Relaxed point defects in In6Li6Mg6Te17Se (P1)

Each is one defect in a periodic cell, named by the atoms that it adds and removes. Nearby atoms may have rearranged, and its site needn't be the most stable one. Unless it was free, the lattice is the bulk crystal's, which may come from another functional.

One Se vacancy (In12Li12Mg12SeTe34, charge +2), loosely relaxed in r2SCAN:
71
Lattice="13.6523 0.0158 0.0086 -0.0094 0.0072 -14.8722 -6.8194 11.7817 7.4261" pbc="T T T"
Te 11.44 2.682 -12.084
Te 6.9 2.612 -12.028
Te 2.321 2.66 -12.034
Li 9.252 1.293 -11.485
In 6.91 5.332 -11.283
In 0.003 1.316 -11.219
Mg 4.576 1.289 -11.248
Mg -2.233 5.242 -11.088
Li 2.337 5.237 -11.075
Te 4.54 1.249 -8.365
Te -0.014 1.276 -8.362
Te 6.945 5.39 -8.366
Te -4.478 9.094 -8.366
Te -2.231 5.279 -8.325
Te 2.384 5.264 -8.322
Te 0.167 9.24 -8.295
Te 4.553 9.335 -8.311
In 6.973 10.48 -7.477
Mg 2.216 2.635 -7.391
In 0.038 6.556 -7.436
Mg 4.59 6.73 -7.398
Mg -2.254 10.393 -7.413
Li 2.332 10.809 -7.371
Li 9.274 6.607 -7.273
Li 11.781 2.901 -7.197
In 6.188 3.063 -7.155
Te 2.321 2.621 -4.608
Te 11.346 2.58 -4.586
Te 0.072 6.496 -4.597
Te 4.609 6.513 -4.614
Te 9.224 6.562 -4.581
Te -2.224 10.429 -4.615
Te 6.962 10.444 -4.627
Te 2.372 10.465 -4.61
Te 6.91 2.605 -4.541
In -0.014 1.331 -3.71
Mg 4.55 1.269 -3.65
Li 2.355 5.227 -3.684
In 6.967 5.357 -3.666
Li -4.451 9.108 -3.65
In 0.108 9.173 -3.748
Mg 4.627 9.16 -3.721
Mg -2.241 5.164 -3.597
Li 9.291 1.261 -3.297
Te 4.597 1.304 -0.85
Te -0.035 1.369 -0.868
Te 2.355 5.267 -0.934
Te -4.412 9.121 -0.931
Te 0.104 9.179 -0.896
Te 4.694 9.168 -0.924
Se 9.08 1.362 -0.821
Te -2.245 5.16 -0.842
Te 6.937 5.254 -0.843
In 7.013 2.557 -0.033
Li 11.152 2.554 0.02
Mg 2.286 2.664 0.049
In -0.005 6.472 -0.006
In 7.016 10.41 0.031
Mg 4.615 6.556 0.056
Li 9.249 6.572 0.068
Mg -2.224 10.353 0.134
Li 2.432 10.054 0.227
Te 0.106 6.541 2.839
Te 4.553 6.571 2.847
Te 9.2 6.581 2.81
Te 2.371 10.61 2.833
Te -2.205 10.438 2.888
Te 6.957 10.444 2.859
In 0.165 9.213 3.732
Li -4.449 9.099 3.799
Mg 4.582 9.224 3.765

One Se vacancy (In12Li12Mg12SeTe34, charge +1, atomic moments summing to 0.6 μB), relaxed in r2SCAN:
71
Lattice="13.6523 0.0158 0.0086 -0.0094 0.0072 -14.8722 -6.8194 11.7817 7.4261" pbc="T T T"
Te 11.44 2.692 -12.081
Te 6.862 2.645 -12.021
Te 2.314 2.652 -12.026
Li 9.211 1.301 -11.599
In -0.008 1.315 -11.209
Mg 4.568 1.277 -11.196
In 6.925 5.356 -11.187
Li 2.363 5.243 -11.071
Mg -2.234 5.255 -11.081
Te 4.589 1.206 -8.401
Te -0.062 1.269 -8.353
Te 6.976 5.346 -8.364
Te -4.462 9.099 -8.374
Te -2.233 5.296 -8.317
Te 2.398 5.257 -8.318
Te 0.173 9.234 -8.32
Te 4.548 9.376 -8.313
Mg 2.281 2.543 -7.487
In 0.057 6.546 -7.455
Mg 4.688 6.735 -7.48
In 6.987 10.486 -7.491
Mg -2.239 10.396 -7.426
Li 9.224 6.601 -7.278
Li 2.315 10.797 -7.342
Li 11.717 2.902 -7.19
In 5.496 3.432 -6.82
Te 2.386 2.591 -4.666
Te 4.675 6.482 -4.657
Te 11.372 2.559 -4.563
Te 0.097 6.48 -4.609
Te 9.222 6.559 -4.572
Te -2.209 10.423 -4.631
Te 2.392 10.436 -4.588
Te 6.966 10.444 -4.634
Te 7.021 2.557 -4.546
In 0.052 1.349 -3.73
Li 2.401 5.208 -3.735
In 7.002 5.238 -3.659
Mg 4.65 9.109 -3.728
In 0.112 9.158 -3.741
Mg 4.669 1.307 -3.646
Mg -2.233 5.164 -3.63
Li -4.44 9.103 -3.646
Li 9.288 1.273 -3.225
Te 2.363 5.261 -0.958
Te -0.009 1.377 -0.882
Te -2.232 5.15 -0.866
Te -4.437 9.073 -0.925
Te 0.077 9.17 -0.887
Te 4.669 9.157 -0.927
Te 4.6 1.305 -0.844
Te 6.93 5.256 -0.83
Se 9.089 1.36 -0.741
In 7.005 2.571 -0.003
Li 11.178 2.558 0.025
In 0.002 6.465 -0.015
In 7.002 10.393 0.02
Mg 2.299 2.666 0.061
Li 9.248 6.531 0.063
Mg 4.612 6.55 0.068
Mg -2.271 10.402 0.099
Li 2.407 10.097 0.212
Te 0.116 6.537 2.829
Te 4.576 6.588 2.85
Te 9.21 6.575 2.788
Te 2.371 10.629 2.835
Te 6.963 10.448 2.853
Te -2.204 10.459 2.874
In 0.16 9.221 3.699
Li -4.433 9.093 3.783
Mg 4.58 9.238 3.762

One Te vacancy (In12Li12Mg12Se2Te33, charge +2), loosely relaxed in r2SCAN:
71
Lattice="13.6523 0.0158 0.0086 -0.0094 0.0072 -14.8722 -6.8194 11.7817 7.4261" pbc="T T T"
Te 6.986 2.527 -12.052
Te 11.405 2.541 -12.06
Te 2.365 2.65 -12.004
Mg 4.605 1.198 -11.173
In 0.046 1.273 -11.163
Li 2.36 5.303 -11.154
Mg -1.569 4.846 -10.885
In 6.17 4.881 -10.931
Li 9.275 1.303 -10.693
Te 2.324 5.278 -8.378
Te -4.474 9.098 -8.396
Te 4.632 1.35 -8.346
Te -0.047 1.384 -8.316
Te -2.255 5.219 -8.312
Te 6.842 5.242 -8.282
Te 0.149 9.233 -8.28
Se 9.117 1.385 -8.227
Te 4.552 9.271 -8.238
In 6.961 10.464 -7.452
In 7.042 2.505 -7.376
Li 11.158 2.587 -7.364
Mg 2.296 2.652 -7.392
In -0.003 6.542 -7.411
Li 9.216 6.596 -7.376
Mg -2.254 10.41 -7.41
Li 2.332 10.818 -7.365
Mg 4.528 6.639 -7.319
Te 2.338 2.633 -4.611
Te 11.348 2.609 -4.605
Te 0.073 6.518 -4.582
Te 9.197 6.557 -4.638
Te -2.242 10.376 -4.619
Te 6.976 10.414 -4.6
Te 2.347 10.645 -4.602
Te 6.959 2.583 -4.545
Te 4.581 6.583 -4.548
In 6.928 5.292 -3.758
In 0.159 9.22 -3.754
Mg 4.605 1.311 -3.724
In -0.015 1.394 -3.721
Li 2.352 5.224 -3.697
Mg 4.557 9.258 -3.686
Mg -2.26 5.168 -3.616
Li -4.455 9.067 -3.604
Li 9.236 1.322 -3.32
Te -0.029 1.346 -0.863
Te 4.586 1.301 -0.892
Te 2.327 5.236 -0.941
Te 6.885 5.247 -0.887
Te -4.471 9.211 -0.875
Te 0.162 9.226 -0.899
Te 4.545 9.28 -0.873
Se 9.093 1.372 -0.816
Te -2.224 5.137 -0.826
Li 9.232 6.605 -0.441
In 6.999 2.547 -0.102
In 0.004 6.537 -0.082
Mg 4.575 6.611 -0.079
Li 11.174 2.524 0.028
Mg -2.194 10.463 0.001
In 6.901 10.499 -0.011
Mg 2.286 2.641 0.075
Li 2.343 10.804 0.06
Te 0.147 6.608 2.768
Te 4.602 6.693 2.756
Te -2.147 10.468 2.791
Te 6.889 10.491 2.839
Te 2.377 10.618 2.832
In 0.186 9.269 3.761
Mg 4.553 9.312 3.866
Li -4.431 9.576 3.862

One Te vacancy (In12Li12Mg12Se2Te33, charge -2), relaxed in r2SCAN:
71
Lattice="13.6523 0.0158 0.0086 -0.0094 0.0072 -14.8722 -6.8194 11.7817 7.4261" pbc="T T T"
Te 2.484 2.719 -12.185
Te 7.014 2.595 -12.061
Te 11.543 2.532 -11.936
Mg 4.63 1.335 -11.23
In 6.907 5.304 -11.226
Mg -2.299 5.102 -11.139
Li 2.396 5.216 -11.107
Li 9.304 1.352 -10.81
In 0.263 1.704 -10.468
Te 4.474 1.263 -8.393
Se 8.947 1.335 -8.296
Te 2.261 5.03 -8.31
Te -2.274 5.138 -8.339
Te 6.821 5.239 -8.35
Te -4.496 9.126 -8.264
Te 0.132 9.15 -8.338
Te 4.578 9.214 -8.185
Mg 1.727 2.111 -7.711
In 6.865 2.535 -7.499
In -0.011 6.436 -7.477
Mg 4.488 6.525 -7.366
Li 9.176 6.527 -7.378
Mg -2.234 10.413 -7.414
Li 2.34 10.791 -7.388
Li 10.853 2.633 -7.304
In 6.956 10.512 -7.247
Te 2.216 2.536 -4.81
Te 11.392 2.537 -4.602
Te 6.877 2.591 -4.631
Te 0.058 6.509 -4.621
Te 9.205 6.531 -4.629
Te 4.601 6.651 -4.561
Te -2.18 10.442 -4.624
Te 2.408 10.581 -4.599
Te 7.004 10.696 -4.451
Mg 4.514 1.28 -3.847
Li 2.368 5.158 -3.786
In 6.912 5.301 -3.753
In 0.185 9.216 -3.754
In 0.005 1.219 -3.649
Mg -2.254 5.121 -3.634
Li -4.499 9.114 -3.62
Mg 4.709 9.35 -3.574
Li 9.186 1.312 -3.367
Te 4.639 1.29 -0.995
Te 2.442 5.355 -0.998
Te -2.21 5.144 -0.858
Te 6.904 5.278 -0.891
Te -4.536 9.144 -0.9
Te 0.19 9.196 -0.891
Te -0.005 1.383 -0.822
Se 9.113 1.385 -0.845
Te 4.804 9.498 -0.797
In 7.027 2.571 -0.051
Mg -2.264 10.335 -0.082
Mg 2.369 2.709 -0.025
In 0.043 6.488 -0.047
Li 9.25 6.613 0.048
Mg 4.667 6.839 0.012
Li 2.429 10.748 0.037
In -6.432 11.167 0.058
Li 11.174 2.543 0.18
Te 0.075 6.49 2.816
Te 4.591 6.613 2.823
Te 9.195 6.587 2.823
Te -2.206 10.406 2.757
Te 2.384 10.557 2.855
Te 6.949 10.363 2.981
In 0.145 9.187 3.664
Li -4.437 9.113 3.882
Mg 4.602 9.221 3.881

One Te vacancy (In12Li12Mg12Se2Te33, charge +1, atomic moments summing to 0.6 μB), loosely relaxed in r2SCAN:
71
Lattice="13.6523 0.0158 0.0086 -0.0094 0.0072 -14.8722 -6.8194 11.7817 7.4261" pbc="T T T"
Te 11.404 2.535 -12.058
Te 7.005 2.568 -12.051
Te 2.394 2.642 -11.996
Li 2.429 5.414 -11.275
Mg 4.706 1.182 -11.23
In 0.062 1.284 -11.176
Mg -1.623 4.86 -10.891
Li 9.214 1.325 -10.7
In 5.429 4.525 -10.625
Te 4.683 1.351 -8.371
Te 2.397 5.296 -8.433
Te -4.472 9.082 -8.402
Te -0.023 1.395 -8.322
Te -2.223 5.239 -8.297
Te 6.937 5.288 -8.286
Te 0.161 9.231 -8.283
Se 9.115 1.393 -8.219
Te 4.554 9.254 -8.238
Mg 2.346 2.655 -7.453
In 6.958 10.46 -7.484
In 7.075 2.614 -7.38
Li 11.168 2.59 -7.395
In 0.065 6.526 -7.437
Mg -2.255 10.395 -7.418
Li 2.353 10.823 -7.367
Mg 4.646 6.605 -7.302
Li 9.241 6.6 -7.306
Te 2.353 2.637 -4.653
Te 11.367 2.622 -4.624
Te 0.093 6.507 -4.598
Te 9.184 6.561 -4.568
Te -2.247 10.332 -4.626
Te 6.982 10.42 -4.622
Te 2.362 10.64 -4.601
Te 6.959 2.571 -4.541
Te 4.569 6.584 -4.532
In 0.175 9.209 -3.771
Mg 4.605 1.312 -3.711
In 0.002 1.405 -3.735
Li 2.353 5.209 -3.681
In 6.902 5.266 -3.73
Mg 4.569 9.257 -3.685
Mg -2.245 5.172 -3.622
Li -4.47 9.079 -3.568
Li 9.239 1.366 -3.319
Te 4.606 1.286 -0.886
Te -0.005 1.356 -0.872
Te 2.324 5.234 -0.927
Te 6.838 5.219 -0.884
Te 0.166 9.223 -0.91
Te 4.55 9.295 -0.879
Se 9.107 1.37 -0.828
Te -2.23 5.132 -0.834
Te -4.46 9.236 -0.841
Li 9.186 6.596 -0.609
In -0.006 6.538 -0.081
In 7.024 2.525 -0.012
Li 11.178 2.513 0.029
Mg 4.559 6.628 -0.019
Mg -2.171 10.491 0.007
In 6.897 10.511 0.005
Mg 2.319 2.631 0.086
Li 2.343 10.82 0.068
Te 4.743 6.761 2.726
Te 0.105 6.624 2.772
Te -2.18 10.467 2.798
Te 2.356 10.667 2.845
Te 6.859 10.506 2.851
In 0.175 9.298 3.757
Mg 4.502 9.276 3.849
Li -4.471 9.51 3.837

One Li vacancy (In12Li11Mg12Se2Te34, charge -1), relaxed in r2SCAN:
71
Lattice="13.6523 0.0158 0.0086 -0.0094 0.0072 -14.8722 -6.8194 11.7817 7.4261" pbc="T T T"
Te 6.935 2.609 -12.012
Te 11.36 2.602 -12.029
Te 2.311 2.779 -11.968
In 0.035 1.389 -11.193
Mg 4.548 1.356 -11.185
In 6.914 5.344 -11.206
Mg -2.182 5.204 -11.091
Li 9.204 1.33 -10.776
Te 2.329 5.288 -8.466
Te -4.466 9.13 -8.355
Te 4.605 1.341 -8.334
Te -0.026 1.367 -8.313
Se 9.085 1.367 -8.266
Te -2.239 5.2 -8.309
Te 6.895 5.271 -8.328
Te 0.126 9.211 -8.318
Te 4.572 9.249 -8.31
In 7.026 2.584 -7.466
In 0.036 6.491 -7.458
Li 11.153 2.579 -7.411
Mg 2.29 2.726 -7.41
Mg 4.551 6.58 -7.414
Li 9.211 6.558 -7.376
Mg -2.237 10.436 -7.407
In 6.943 10.46 -7.449
Li 2.333 10.789 -7.397
Te 2.329 2.622 -4.603
Te 6.94 2.594 -4.594
Te 11.355 2.595 -4.61
Te 0.064 6.536 -4.595
Te 4.593 6.567 -4.605
Te 9.196 6.56 -4.622
Te -2.219 10.478 -4.607
Te 6.933 10.469 -4.592
Te 2.359 10.59 -4.6
In -0.02 1.341 -3.716
Mg 4.612 1.29 -3.711
Li 2.349 5.24 -3.669
In 6.929 5.293 -3.728
Li -4.455 9.111 -3.655
In 0.137 9.225 -3.72
Mg 4.568 9.214 -3.664
Mg -2.249 5.176 -3.622
Li 9.202 1.301 -3.342
Te 4.61 1.335 -0.874
Te -0.015 1.361 -0.852
Te -2.232 5.184 -0.853
Te 2.342 5.277 -0.913
Te 6.89 5.262 -0.87
Te -4.464 9.128 -0.919
Te 0.131 9.211 -0.865
Se 9.092 1.37 -0.832
Te 4.577 9.245 -0.85
In 7.039 2.567 0.011
Mg -2.243 10.449 0.028
In 6.956 10.481 -0.013
Li 11.151 2.564 0.064
Mg 2.303 2.675 0.134
In -0.01 6.513 0.064
Mg 4.589 6.604 0.134
Li 9.217 6.56 0.071
Li 2.34 10.793 0.073
Te 9.232 6.559 2.812
Te -2.203 10.438 2.825
Te 6.923 10.443 2.846
Te 0.215 6.459 2.87
Te 4.516 6.464 2.903
Te 2.361 10.568 2.851
In 0.15 9.14 3.682
Mg 4.557 9.125 3.734
Li -4.45 9.099 3.778

One Mg vacancy (In12Li12Mg11Se2Te34, charge -2), relaxed in r2SCAN:
71
Lattice="13.6523 0.0158 0.0086 -0.0094 0.0072 -14.8722 -6.8194 11.7817 7.4261" pbc="T T T"
Te 2.31 2.61 -12.192
Te 6.935 2.567 -12.043
Te 11.362 2.573 -12.027
In 0.079 1.415 -11.179
Mg 4.514 1.365 -11.192
Li 2.349 5.131 -11.152
In 6.929 5.261 -11.218
Mg -2.243 5.16 -11.109
Li 9.196 1.326 -10.778
Te 4.609 1.331 -8.332
Te -0.041 1.358 -8.29
Se 9.088 1.375 -8.258
Te -2.238 5.19 -8.319
Te 6.903 5.246 -8.338
Te 2.341 5.272 -8.345
Te -4.475 9.141 -8.32
Te 0.106 9.238 -8.309
Te 4.58 9.246 -8.299
Mg -2.27 10.567 -7.453
In 6.943 10.583 -7.485
Mg 2.286 2.643 -7.354
In 7.021 2.562 -7.425
Li 11.159 2.569 -7.384
In -0.012 6.535 -7.434
Mg 4.613 6.607 -7.379
Li 9.214 6.576 -7.375
Li 2.354 10.801 -7.404
Te 2.317 2.605 -4.584
Te 6.923 2.588 -4.568
Te 11.369 2.593 -4.609
Te 0.07 6.527 -4.583
Te 4.597 6.558 -4.582
Te 9.199 6.561 -4.62
Te -2.216 10.476 -4.627
Te 6.913 10.483 -4.606
Te 2.358 10.581 -4.605
In 6.943 5.29 -3.698
Li -4.474 9.133 -3.676
In 0.121 9.236 -3.729
Mg 4.584 9.224 -3.673
Mg 4.589 1.31 -3.585
In -0.036 1.352 -3.582
Mg -2.261 5.159 -3.601
Li 2.357 5.218 -3.571
Li 9.222 1.319 -3.332
Te 6.91 5.236 -0.861
Te -4.474 9.138 -0.919
Te 0.12 9.223 -0.876
Te 4.572 9.239 -0.858
Te 0.156 1.43 -0.817
Te 4.533 1.438 -0.817
Se 9.155 1.378 -0.826
Te 2.347 5.118 -0.844
Te -2.23 5.203 -0.842
In 6.998 2.467 -0.078
In 0.101 6.465 -0.083
Li 11.282 2.515 0.019
Mg 4.522 6.547 -0.004
Mg -2.247 10.44 0.043
In 6.941 10.472 0.011
Li 2.336 10.786 0.047
Li 9.214 6.563 0.064
Te 0.083 6.519 2.813
Te 4.599 6.547 2.827
Te 9.202 6.57 2.819
Te -2.213 10.472 2.844
Te 2.36 10.575 2.839
Te 6.927 10.469 2.862
In 0.137 9.188 3.701
Li -4.457 9.11 3.823
Mg 4.574 9.186 3.764

One Mg vacancy (In12Li12Mg11Se2Te34, charge -1, atomic moments summing to 0.6 μB), loosely relaxed in r2SCAN:
71
Lattice="13.6523 0.0158 0.0086 -0.0094 0.0072 -14.8722 -6.8194 11.7817 7.4261" pbc="T T T"
Te 2.292 2.577 -12.223
Te 6.941 2.57 -12.045
Te 11.353 2.58 -12.027
Mg 4.541 1.34 -11.202
In 0.037 1.391 -11.165
Li 2.338 5.155 -11.173
In 6.936 5.262 -11.207
Mg -2.249 5.17 -11.099
Li 9.19 1.323 -10.773
Te 2.345 5.27 -8.366
Te 4.607 1.332 -8.346
Te -0.04 1.357 -8.288
Se 9.088 1.374 -8.255
Te -2.239 5.187 -8.313
Te 6.907 5.253 -8.333
Te -4.458 9.144 -8.329
Te 0.12 9.232 -8.309
Te 4.593 9.27 -8.297
In 6.974 10.557 -7.464
Mg 2.294 2.647 -7.357
In 7.021 2.566 -7.432
Li 11.155 2.572 -7.379
In -0.013 6.532 -7.441
Mg 4.617 6.616 -7.38
Li 9.215 6.578 -7.375
Mg -2.25 10.561 -7.448
Li 2.353 10.802 -7.402
Te 2.334 2.612 -4.583
Te 6.923 2.586 -4.573
Te 11.377 2.595 -4.583
Te 0.073 6.527 -4.589
Te 4.593 6.558 -4.581
Te 9.194 6.563 -4.625
Te -2.22 10.46 -4.63
Te 6.92 10.474 -4.597
Te 2.358 10.587 -4.608
In 6.941 5.286 -3.706
Li -4.469 9.128 -3.668
In 0.127 9.234 -3.735
Mg 4.571 9.221 -3.667
Mg 4.598 1.313 -3.579
In -0.004 1.362 -3.608
Mg -2.261 5.179 -3.608
Li 2.352 5.22 -3.587
Li 9.21 1.314 -3.342
Te 2.337 5.115 -0.851
Te 6.912 5.233 -0.868
Te -4.472 9.134 -0.915
Te 0.127 9.213 -0.877
Te 4.562 9.226 -0.85
Te 0.118 1.445 -0.795
Te 4.53 1.448 -0.796
Se 9.151 1.37 -0.838
Te -2.238 5.198 -0.848
In 7.011 2.476 -0.072
In 0.078 6.47 -0.07
Li 11.247 2.545 0.034
Mg 4.548 6.536 0.014
Mg -2.244 10.44 0.043
In 6.941 10.462 0.011
Li 2.335 10.786 0.046
Li 9.209 6.565 0.061
Te 0.076 6.523 2.814
Te 4.601 6.543 2.835
Te 9.201 6.569 2.813
Te -2.214 10.475 2.847
Te 2.358 10.574 2.833
Te 6.929 10.47 2.871
In 0.136 9.197 3.704
Li -4.453 9.112 3.815
Mg 4.567 9.193 3.765

One In vacancy (In11Li12Mg12Se2Te34, charge -3), loosely relaxed in r2SCAN:
71
Lattice="13.6523 0.0158 0.0086 -0.0094 0.0072 -14.8722 -6.8194 11.7817 7.4261" pbc="T T T"
Te 6.925 2.604 -12.039
Te 11.346 2.633 -12.039
Te 2.322 2.661 -12.043
Mg 4.58 1.305 -11.164
In -0.027 1.374 -11.199
Li 2.194 5.338 -11.15
In 6.941 5.33 -11.205
Mg -2.086 5.279 -11.148
Li 9.215 1.309 -10.792
Te -2.218 5.204 -8.352
Te -4.456 9.135 -8.365
Te -0.016 1.343 -8.32
Te 4.607 1.309 -8.321
Se 9.1 1.381 -8.268
Te 2.321 5.288 -8.339
Te 6.895 5.261 -8.326
Te 0.132 9.215 -8.289
Te 4.593 9.253 -8.331
In 7.025 2.559 -7.457
In 6.965 10.519 -7.479
Li 11.168 2.598 -7.423
Mg 2.3 2.665 -7.377
Li 9.233 6.549 -7.386
Mg 4.59 6.612 -7.381
Mg -2.223 10.436 -7.383
Li 2.326 10.753 -7.371
In -0.034 6.542 -7.339
Te 2.325 2.639 -4.582
Te 6.925 2.604 -4.589
Te 11.357 2.623 -4.645
Te 9.223 6.532 -4.637
Te 4.588 6.568 -4.586
Te -2.196 10.459 -4.597
Te 6.937 10.458 -4.603
Te 2.355 10.573 -4.608
Te 0.018 6.545 -4.54
Mg 4.597 1.271 -3.709
In -0.044 1.368 -3.703
In 6.946 5.314 -3.723
Li -4.429 9.086 -3.632
Mg 4.555 9.227 -3.644
Li 2.332 5.248 -3.517
In 0.156 9.239 -3.531
Li 9.224 1.309 -3.356
Mg -2.293 5.135 -3.391
Te 4.584 1.322 -0.875
Te 6.948 5.27 -0.872
Te 2.231 5.37 -0.852
Te -4.419 9.088 -0.89
Se 9.05 1.305 -0.842
Te -0.064 1.406 -0.846
Te -2.017 5.196 -0.776
Te 0.149 9.032 -0.813
Te 4.583 9.235 -0.84
In 7.019 2.567 -0.043
Li 11.03 2.727 -0.045
Mg 2.299 2.841 -0.013
Li 9.413 6.41 -0.01
Mg 4.513 6.486 -0.039
Mg -2.09 10.343 -0.002
In 6.985 10.421 -0.038
Li 2.173 10.74 0
Te 0.064 6.579 2.598
Te 4.594 6.546 2.815
Te 9.226 6.544 2.785
Te -2.169 10.455 2.82
Te 6.941 10.467 2.841
Te 2.329 10.587 2.851
In 0.161 9.047 3.7
Li -4.412 9.104 3.742
Mg 4.547 9.207 3.702

One In vacancy (In11Li12Mg12Se2Te34, charge -2, atomic moments summing to 0.5 μB), loosely relaxed in r2SCAN:
71
Lattice="13.6523 0.0158 0.0086 -0.0094 0.0072 -14.8722 -6.8194 11.7817 7.4261" pbc="T T T"
Te 6.934 2.599 -12.025
Te 11.343 2.643 -12.005
Te 2.318 2.659 -12.032
Mg 4.581 1.309 -11.16
In -0.023 1.365 -11.183
Li 2.184 5.331 -11.155
In 6.936 5.323 -11.21
Mg -2.099 5.276 -11.087
Li 9.213 1.31 -10.765
Te 2.328 5.276 -8.358
Te -4.451 9.118 -8.364
Te -0.038 1.339 -8.308
Te 4.616 1.317 -8.322
Te -2.228 5.189 -8.308
Te 6.906 5.267 -8.331
Te 0.142 9.227 -8.312
Te 4.571 9.251 -8.322
Se 9.079 1.335 -8.242
In 7.027 2.57 -7.456
In 6.96 10.459 -7.464
Li 11.144 2.572 -7.392
Mg 2.293 2.652 -7.391
In -0.019 6.548 -7.398
Mg 4.591 6.603 -7.385
Li 9.233 6.552 -7.355
Mg -2.22 10.432 -7.398
Li 2.335 10.821 -7.386
Te 2.321 2.633 -4.598
Te 6.933 2.611 -4.585
Te 11.353 2.621 -4.592
Te 9.231 6.549 -4.598
Te 0.102 6.588 -4.593
Te 4.602 6.567 -4.587
Te -2.208 10.469 -4.613
Te 6.927 10.457 -4.599
Te 2.348 10.595 -4.605
In -0.027 1.346 -3.72
Mg 4.603 1.283 -3.719
In 6.95 5.308 -3.704
Mg 4.542 9.226 -3.651
Mg -2.172 5.206 -3.572
Li 2.348 5.234 -3.565
Li -4.436 9.112 -3.643
In 0.14 9.282 -3.55
Li 9.202 1.294 -3.349
Te 0.003 1.344 -0.859
Te 4.636 1.321 -0.883
Te 2.17 5.29 -0.884
Te 6.932 5.299 -0.855
Te -4.438 9.154 -0.911
Se 9.132 1.419 -0.828
Te -2.008 5.226 -0.842
Te 0.048 8.925 -0.847
Te 4.546 9.225 -0.847
In 7.045 2.594 -0.022
Mg 2.332 2.767 0.011
Mg 4.443 6.499 -0.021
Li 9.39 6.569 0.036
Mg -2.108 10.377 0.005
In 6.941 10.421 -0.03
Li 2.118 10.685 0.001
Li 11.219 2.62 0.065
Te 0.031 6.562 2.602
Te 4.581 6.541 2.817
Te 9.237 6.539 2.8
Te 6.927 10.448 2.839
Te -2.188 10.463 2.816
Te 2.311 10.575 2.836
Li -4.418 9.101 3.747
In 0.132 9.057 3.681
Mg 4.53 9.202 3.712

One interstitial Se atom (In12Li12Mg12Se3Te34, charge -2), loosely relaxed in r2SCAN:
73
Lattice="13.6523 0.0158 0.0086 -0.0094 0.0072 -14.8722 -6.8194 11.7817 7.4261" pbc="T T T"
Te 11.279 2.546 -12.058
Te 2.059 2.526 -11.957
Te 7.45 2.494 -11.732
Mg 4.748 1.759 -11.557
Mg -2.247 5.153 -11.174
Li 2.487 5.195 -11.244
In 7.015 5.221 -11.189
In -0.177 1.282 -11.052
Li 9.456 1.182 -10.509
Te 4.625 1.395 -8.539
Te -2.232 5.137 -8.384
Te 2.342 5.267 -8.416
Te -4.569 9.094 -8.356
Te 0.1 9.185 -8.374
Te 6.931 5.265 -8.308
Te -0.142 1.311 -8.202
Te 4.515 9.366 -8.212
Se 9.158 1.301 -8.066
In 7.024 2.547 -7.51
Mg 2.285 2.609 -7.503
In -0.02 6.5 -7.519
Mg 4.613 6.648 -7.478
Mg -2.305 10.382 -7.485
Li 9.243 6.533 -7.431
In 6.926 10.554 -7.393
Li 11.142 2.603 -7.253
Li 2.254 10.873 -7.334
Te 6.945 2.625 -4.664
Te 2.338 2.655 -4.706
Te 4.603 6.547 -4.688
Te 0.022 6.591 -4.67
Te 9.261 6.637 -4.716
Te -2.196 10.688 -4.696
Te 2.4 10.574 -4.556
Te 11.352 2.599 -4.497
Te 6.857 10.405 -4.54
Mg 4.615 1.245 -3.923
Li 2.329 5.275 -3.806
In 6.988 5.347 -3.843
In 0.081 9.31 -3.814
In 0.039 1.399 -3.661
Li -4.403 9.214 -3.73
Mg -2.272 5.212 -3.63
Mg 4.535 9.106 -3.577
Li 9.117 1.349 -3.267
Te 4.642 1.094 -1.196
Te 2.237 5.321 -1.074
Te 7.011 5.307 -1.061
Te -4.524 9.176 -0.983
Te 0.072 9.239 -0.954
Te -2.313 5.188 -0.864
Te 0.101 1.444 -0.813
Se 8.963 1.417 -0.77
Te 4.552 9.007 -0.766
In -0.058 6.528 -0.093
Mg -2.288 10.519 -0.14
Li 11.127 2.516 0.007
Li 9.183 6.631 0.036
In 6.848 10.393 0.014
In 6.857 2.63 0.104
Mg 2.626 2.72 0.092
Li 2.363 10.663 0.058
Mg 4.62 6.155 0.245
Se 4.712 3.652 1.327
Te -2.228 10.389 2.651
Te 0.125 6.496 2.763
Te 9.24 6.618 2.787
Te 6.951 10.514 2.88
Te 2.329 10.629 2.851
Te 4.727 6.761 3.022
In 0.121 9.19 3.63
Li -4.452 9.13 3.785
Mg 4.575 9.373 3.872
